Relaxed structures: amorphous Fe73B19Ta8

A learned potential made each cell by melting and quenching, and DFT then relaxed it at 0 K.

A cell of the glass, with its volume free (B18Fe71Ta8), relaxed in r2SCAN:
97
Lattice="10.2665 0 0 0 10.2665 0 0 0 10.2665" pbc="T T T"
B 5.171 0.833 0.438
Fe 1.809 1.174 0.507
Fe 9.619 4.806 0.726
Fe 1.45 8.848 0.735
Fe 1.093 6.474 0.829
Fe 9.249 7.854 0.829
Fe 3.664 9.835 0.783
Fe 7.528 6.214 0.882
Fe 9.773 10.238 0.926
Fe 6.431 2.369 1.092
Fe 3.915 2.596 1.144
Fe 5.686 4.769 1.079
Fe 4.943 7.469 1.056
Ta 6.86 9.682 1.32
Fe 8.821 2.164 1.425
B 7.728 3.959 1.479
Fe 3.349 5.282 1.493
Fe 1.313 3.232 1.83
B 9.295 6.179 2.332
Fe 5.322 0.974 2.681
Fe 2.585 7.453 2.724
Fe 7.881 7.7 2.926
Fe 0.059 7.992 2.899
Fe 4.178 9.18 2.912
Fe 1.519 9.92 2.862
Fe 9.376 3.995 3.031
Fe 1.001 5.546 2.989
B 5.888 8.099 3.028
Fe 7.245 5.184 3.073
Fe 4.931 6.223 3.127
Fe 5.348 3.46 3.179
Fe 8.838 9.947 3.153
Fe 0.029 1.545 3.338
Fe 7.561 1.967 3.484
Ta 3.007 1.713 3.567
Fe 3.052 4.335 3.573
B 1.139 3.247 4.016
Fe 6.552 9.642 4.317
Fe 9.145 6.092 4.512
B 0.205 9.678 4.545
B 4.454 0.049 4.616
Fe 0.98 7.487 4.922
Fe 4.589 8.072 4.906
B 4.411 3.06 4.977
Fe 2.986 6.329 4.994
Fe 2.529 9.541 4.986
Fe 7.043 3.958 5.104
Ta 6.754 6.772 5.099
Fe 5.791 1.521 5.181
Fe 0.703 4.875 5.216
Fe 9.311 3.115 5.258
Fe 4.872 5.061 5.31
Fe 8.739 0.719 5.438
Fe 8.755 8.5 5.39
Ta 0.954 1.492 5.749
Fe 2.681 3.735 5.88
Fe 3.547 1.489 6.234
B 6.214 8.682 6.315
Fe 0.52 9.178 6.531
B 1.864 5.884 6.565
Fe 4.421 9.67 6.742
Fe 8.657 4.811 6.913
Fe 7.241 2.454 7.022
Fe 5.01 3.204 7.012
Fe 10.156 6.701 6.986
B 2.302 10.217 6.976
Fe 2.549 7.899 7.057
Fe 4.915 7.221 7.159
B 5.451 1.102 7.335
Fe 7.332 10.17 7.26
Fe 6.317 5.14 7.35
Fe 7.404 7.515 7.441
Fe 1.002 4.213 7.522
B 9.152 8.522 7.582
Fe 9.474 2.478 7.665
Fe 3.6 5.363 7.756
B 3.133 3.286 7.912
Fe 1.7 1.853 8.141
B 1.754 6.246 8.28
Ta 10.254 0.121 8.608
Fe 3.822 1.461 8.916
B 9.674 4.327 8.865
Fe 2.565 9.623 8.893
Fe 8.675 6.334 8.999
Fe 0.521 7.892 9.01
Ta 5.475 9.328 9.017
Fe 6.087 1.708 9.111
B 0.401 5.708 9.164
Fe 5.968 6.521 9.279
Fe 4.81 3.799 9.359
Ta 7.521 3.877 9.399
Fe 8.108 8.888 9.359
Fe 8.163 1.093 9.553
Fe 3.208 7.352 9.567
Ta 2.122 4.245 9.827
Fe 0.029 2.558 9.88
B 4.224 5.654 9.949

A cell of the glass, with its volume free (B20Fe75Ta8), relaxed in r2SCAN:
103
Lattice="10.4329 0 0 0 10.4329 0 0 0 10.4329" pbc="T T T"
Fe 8.853 10.305 0.009
Fe 6.861 5.656 0.331
Fe 0.104 7.101 0.261
Fe 0.633 0.653 0.389
Fe 1.912 5.625 0.43
B 1.127 8.838 0.609
Fe 3.716 3.922 0.661
Fe 6.903 1.599 0.766
Fe 5.632 7.788 0.846
Ta 4.552 10.382 0.846
B 6.104 3.614 0.914
Fe 3.113 7.916 1.001
B 8.771 6.053 1.081
Fe 2.553 1.795 1.291
Fe 8.275 3.864 1.363
B 1.832 3.896 1.467
Fe 8.034 7.967 1.537
Fe 0.173 2.723 1.607
B 7.684 10.06 1.634
Fe 0.086 5.037 1.907
Fe 9.981 9.279 1.993
Fe 8.825 1.334 2.125
Fe 4.842 2.412 2.091
Fe 2.089 9.806 2.167
Fe 5.426 5.011 2.347
B 4.439 6.939 2.314
B 9.623 6.9 2.353
Fe 1.15 7.47 2.475
B 6.54 9.075 2.461
Fe 2.831 5.576 2.667
Fe 6.314 0.599 2.938
Fe 6.856 3.067 3.023
Fe 6.403 7.098 3.045
B 3.06 7.753 3.147
Fe 4.609 9.011 3.101
Fe 8.136 5.486 3.151
Fe 3.67 0.845 3.318
Fe 2.079 3.206 3.343
Ta 0.591 1.038 3.601
Fe 9.453 3.484 3.716
Fe 8.387 9.747 3.75
Fe 4.302 3.655 4.249
Fe 0.397 5.728 4.166
Fe 8.948 7.482 4.251
Fe 4.504 6.5 4.402
Fe 8.047 1.614 4.458
Fe 0.273 8.939 4.563
Fe 2.612 9.45 4.633
B 2.561 4.955 4.7
Fe 5.619 1.598 4.931
B 7.183 6.525 4.876
Fe 2.217 7.102 4.908
Ta 6.385 8.816 5.03
B 4.409 10.268 5.074
B 9.439 0.238 5.305
Fe 2.758 1.625 5.257
Fe 0.811 3.55 5.327
Ta 6.563 4.345 5.255
B 2.815 3.594 5.88
Fe 9.195 5.135 5.857
B 10.383 7.153 5.889
Fe 9.62 2.196 6.087
Fe 0.872 0.383 6.18
Fe 4.078 5.115 6.301
B 5.397 0.03 6.492
Fe 7.556 0.514 6.539
Fe 5.839 6.533 6.555
Fe 8.11 7.195 6.636
Fe 4.276 8.341 6.704
Fe 9.388 9.099 6.716
Ta 1.556 5.491 6.799
Fe 3.202 0.162 7.085
Ta 4.622 2.536 7.093
Fe 7.617 2.929 7.147
Ta 1.56 8.519 7.093
Fe 1.674 2.417 7.374
Fe 6.636 9.025 7.642
Fe 10.084 3.85 7.898
Fe 7.859 5.285 8.041
B 4.003 6.377 8.017
Fe 10.141 6.695 8.04
Fe 9.835 0.997 8.191
B 1.441 0.335 8.27
Fe 5.476 4.678 8.286
B 8.421 9.845 8.429
Fe 5.006 0.247 8.585
Fe 3.049 4.337 8.688
Fe 7.261 1.166 8.823
Fe 6.025 7.004 8.797
Fe 2.154 7.046 9.001
B 0.914 5.326 9.081
Fe 0.102 9.167 9.145
Fe 4.233 8.404 9.157
Fe 2.935 1.611 9.265
Ta 8.348 7.635 9.434
Fe 7.236 3.541 9.532
Fe 5.064 2.472 9.779
Fe 2.449 9.769 9.805
Fe 1.189 3.294 9.901
Fe 9.47 4.918 9.949
Fe 9.216 2.315 10.074
Fe 6.652 9.507 10.062
Fe 4.233 6.056 10.239

A cell of the glass, with its volume free (B18Fe71Ta8), relaxed in r2SCAN:
97
Lattice="10.2677 0 0 0 10.2677 0 0 0 10.2677" pbc="T T T"
Fe 1.836 4.44 0.363
Fe 3.86 8.219 0.375
Ta 6.055 6.243 0.495
Fe 6.231 1.352 0.69
Fe 9.669 4.216 0.71
Ta 3.716 2.385 0.906
Fe 8.323 8.252 0.902
Fe 2.298 0.23 0.964
Fe 0.823 8.713 1.017
Fe 0.859 2.257 1.21
B 7.721 4.553 1.184
Fe 10.242 6.577 1.186
Fe 9.504 0.282 1.338
Fe 2.316 6.529 1.421
Fe 3.965 4.885 1.47
Fe 8.311 2.422 1.632
Fe 4.696 10.153 1.805
B 7.087 9.735 1.898
Fe 6.086 3.546 1.987
B 4.265 6.856 2.207
Fe 8.081 6.262 2.259
Fe 5.891 8.012 2.254
B 2.14 3.677 2.384
B 7.02 1.039 2.566
Fe 3.002 8.515 2.602
Fe 0.41 5.095 2.999
B 1.233 7.364 2.995
B 7.737 8.476 3.004
Fe 2.519 1.527 3.087
Fe 0.932 9.965 3.197
Fe 10.127 2.346 3.324
Fe 5.618 5.571 3.327
Fe 5.17 1.616 3.394
Fe 3.935 3.525 3.439
Fe 8.123 4.152 3.523
Fe 9.64 7.866 3.533
Fe 8.688 0.046 3.599
Ta 2.907 5.82 3.922
Fe 6.293 9.677 4.157
Fe 3.773 10.105 4.229
Fe 7.189 6.998 4.329
Fe 7.435 1.869 4.381
Fe 4.616 7.725 4.415
Fe 1.675 3.383 4.502
Fe 5.828 3.579 4.826
Fe 2.127 8.414 4.847
B 8.115 8.688 4.886
Fe 0.688 6.59 5.121
Fe 9.78 4.51 5.379
Fe 1.557 0.599 5.457
Fe 3.592 1.886 5.49
Fe 10.023 9.321 5.483
Fe 9.528 1.806 5.564
Fe 7.458 5.242 5.737
B 7.988 3.314 5.826
Fe 3.647 4.111 5.977
B 1.723 4.928 5.977
Fe 5.292 5.891 5.964
Fe 5.82 1.003 6.065
Fe 6.346 8.113 6.313
Fe 7.88 10.065 6.474
Ta 8.905 7.122 6.639
Ta 3.067 6.67 6.821
Ta 3.889 9.617 6.752
Ta 1.079 2.878 7.004
Fe 1.183 8.334 7.124
Fe 6.167 3.445 7.203
B 2.388 0.919 7.513
Fe 8.188 1.975 7.537
Fe 0.147 0.393 7.647
Fe 0.555 5.689 7.568
Fe 8.808 4.292 7.713
B 4.527 4.753 7.732
Fe 3.958 2.411 7.938
B 6.178 9.544 7.958
Fe 6.485 5.699 8.096
Fe 2.523 4.438 8.291
Fe 6.108 1.258 8.545
Fe 5.128 7.822 8.487
B 3.189 8.217 8.537
Fe 7.464 7.846 8.615
B 0.458 3.989 8.98
Fe 1.811 9.583 9.049
Fe 9.896 7.749 9.07
Ta 8.461 10.052 9.178
Fe 4.081 0.122 9.312
Fe 1.886 1.958 9.284
Fe 9.697 2.257 9.442
Fe 1.786 6.982 9.41
Fe 3.883 5.948 9.456
Fe 7.355 3.701 9.631
Fe 5.06 3.846 9.586
B 0.242 5.624 9.609
B 7.777 1.826 9.746
Fe 8.421 5.971 9.778
B 0.481 0.534 10.007
Fe 6.186 9.196 10.232

A cell of the glass, with its volume free (B20Fe75Ta8), relaxed in r2SCAN:
103
Lattice="10.434 0 0 0 10.434 0 0 0 10.434" pbc="T T T"
Fe 7.966 10.373 0.074
Fe 6.012 1.972 0.256
B 0.928 3.219 0.283
Fe 9.484 8.442 0.61
Fe 4.66 8.34 0.836
Fe 2.161 1.775 0.865
Fe 0.431 6.564 0.899
Fe 0.744 10.176 0.947
Fe 9.483 4.099 1.081
Fe 6.742 4.192 1.15
Fe 1.729 4.702 1.323
Fe 4.11 3.424 1.362
Fe 4.071 0.495 1.47
Fe 7.988 2.09 1.581
Fe 2.259 8.538 1.78
Fe 6.276 10.255 1.806
Fe 6.12 6.626 1.903
Fe 3.446 6.302 2.199
Fe 7.581 8.377 2.192
Fe 8.707 6.177 2.323
Fe 0.471 2.59 2.448
B 5.121 5.011 2.358
Ta 9.035 0.078 2.615
Fe 5.807 1.935 2.822
B 0.066 4.755 2.827
Fe 10.305 8.35 2.837
B 3.039 10.086 3.098
Fe 1.127 0.35 3.155
Fe 8.716 3.577 3.25
Fe 3.179 1.904 3.283
Fe 1.145 6.401 3.347
Ta 4.653 8.468 3.427
Fe 2.294 4.165 3.593
Fe 6.907 4.934 3.641
B 4.534 0.326 3.765
B 6.965 7.093 3.822
B 7.709 1.611 3.917
Fe 4.723 3.767 3.924
Fe 1.944 8.562 4.249
B 1.414 2.167 4.355
Fe 5.069 6.162 4.378
B 3.066 6.812 4.41
Fe 6.526 10.209 4.381
B 6.727 2.984 4.459
Fe 8.407 8.409 4.498
Fe 9.764 1.875 4.625
Fe 9.413 5.975 4.555
B 8.447 0.27 4.893
Fe 0.343 4.008 4.924
B 0.065 7.785 4.856
Fe 2.646 0.238 5.099
Fe 10.308 9.823 5.184
B 4.613 9.868 5.432
Ta 4.931 1.742 5.566
Fe 8.383 3.91 5.613
Fe 6.035 8.186 5.729
Fe 2.74 2.869 5.822
Fe 3.425 5.192 5.751
Fe 7.309 6.164 5.814
Fe 1.394 6.481 5.755
Fe 7.451 1.708 6.065
Fe 5.957 4.08 6.122
Fe 3.613 8.112 6.177
Fe 0.974 1.418 6.298
B 9.317 0.827 6.419
Fe 9.415 7.451 6.623
Fe 8.069 9.587 6.682
Fe 1.238 8.719 6.819
Fe 5.146 6.208 7.132
Fe 5.805 10.227 7.119
Ta 1.238 4.473 7.285
Fe 9.634 2.656 7.49
B 7.565 3.208 7.488
Ta 3.225 0.244 7.637
Fe 3.979 3.722 7.745
Fe 8.789 5.147 7.661
Fe 0.022 0.127 8.025
Fe 2.881 6.382 7.989
Fe 7.142 7.266 8.031
Fe 5.811 2.181 8.151
Fe 7.934 0.968 8.314
B 2.812 8.449 8.319
Fe 6.473 4.693 8.487
Fe 1.582 2.351 8.589
Fe 0.057 6.791 8.626
Fe 4.862 8.274 8.56
B 7.009 9.417 8.608
Fe 8.969 8.779 8.785
Fe 10.353 4.328 9.4
Fe 1.019 8.868 9.355
B 1.46 5.66 9.541
B 1.609 0.539 9.553
Fe 3.799 1.839 9.639
Fe 8.029 3.245 9.558
B 4.975 3.603 9.712
Fe 2.79 4.179 9.743
Fe 5.473 10.347 9.703
Ta 4.968 5.926 10.045
Fe 3.145 9.709 10.064
Ta 9.919 1.614 10.193
Ta 8.24 6.059 10.227
Fe 2.64 7.16 10.195
Fe 6.804 8.218 10.312
